Relaxed structures from a DFT study of cleavage through a sheet of Zr on Co sites in the (0001) plane of Co (P63/mmc); 4.78 Zr per nm² or 1 per 4 primitive cells of the plane, neutral cell, cut between atomic planes 1.98 Å apart

They can include metastable forms, forms that only their symmetry keeps from distorting, and reference structures, such as a clean host or a free molecule. Many lattices were held, and may come from another functional. Learned potentials proposed many of the starting structures, and made any amorphous part.

A slab (31 Co and 1 Zr atoms, net moment 47.7 μB), relaxed in PBEsol with the first 8 atoms held:
32
Lattice="4.9146 0 0 2.4573 4.2562 0 0 0 26.4" pbc="T T F"
Co 1.228 0.71 12.203
Co 3.685 0.71 12.203
Co 2.457 2.838 12.203
Co 4.914 2.838 12.203
Co 2.457 1.419 14.188
Co 4.914 1.419 14.188
Co 3.685 3.547 14.188
Co 6.143 3.547 14.188
Co 2.457 1.419 6.297
Co 4.914 1.419 6.297
Co 3.685 3.547 6.297
Co 6.143 3.547 6.297
Co 1.228 0.709 8.224
Co 3.685 0.71 8.226
Co 2.457 2.838 8.224
Co 4.914 2.838 8.224
Co 2.457 1.419 10.234
Co 4.913 1.419 10.234
Co 3.685 3.547 10.234
Co 6.143 3.548 10.234
Co 1.228 0.714 16.174
Co 3.685 0.71 16.153
Co 2.453 2.836 16.174
Co 4.918 2.836 16.174
Co 3.685 3.547 18.137
Co 2.468 1.413 18.152
Co 4.903 1.413 18.152
Co 6.143 3.56 18.152
Co 1.228 0.706 20.061
Co 2.46 2.84 20.061
Co 4.911 2.84 20.061
Zr 3.685 0.71 20.725

A periodic cell of the crystal with a sheet of the guest (Co31Zr, net moment 46.1 μB), relaxed in PBEsol with its height free:
{"group": "P-6m2", "cell": {"a": 4.915, "c": 16.131}, "sites": [["Co", "1c", "1/3", "2/3", 0], ["Co", "2h", "1/3", "2/3", 0.247], ["Co", "2i", "2/3", "1/3", 0.1225], ["Co", "2i", "2/3", "1/3", 0.3773], ["Co", "3j", 0.3328, 0.1664, 0], ["Co", "3k", 0.3299, 0.1649, 0.5], ["Co", "6n", 0.1625, 0.3251, 0.3663], ["Co", "6n", 0.1664, 0.3329, 0.1231], ["Co", "6n", 0.3359, 0.1679, 0.2457], ["Zr", "1d", "1/3", "2/3", 0.5]]}
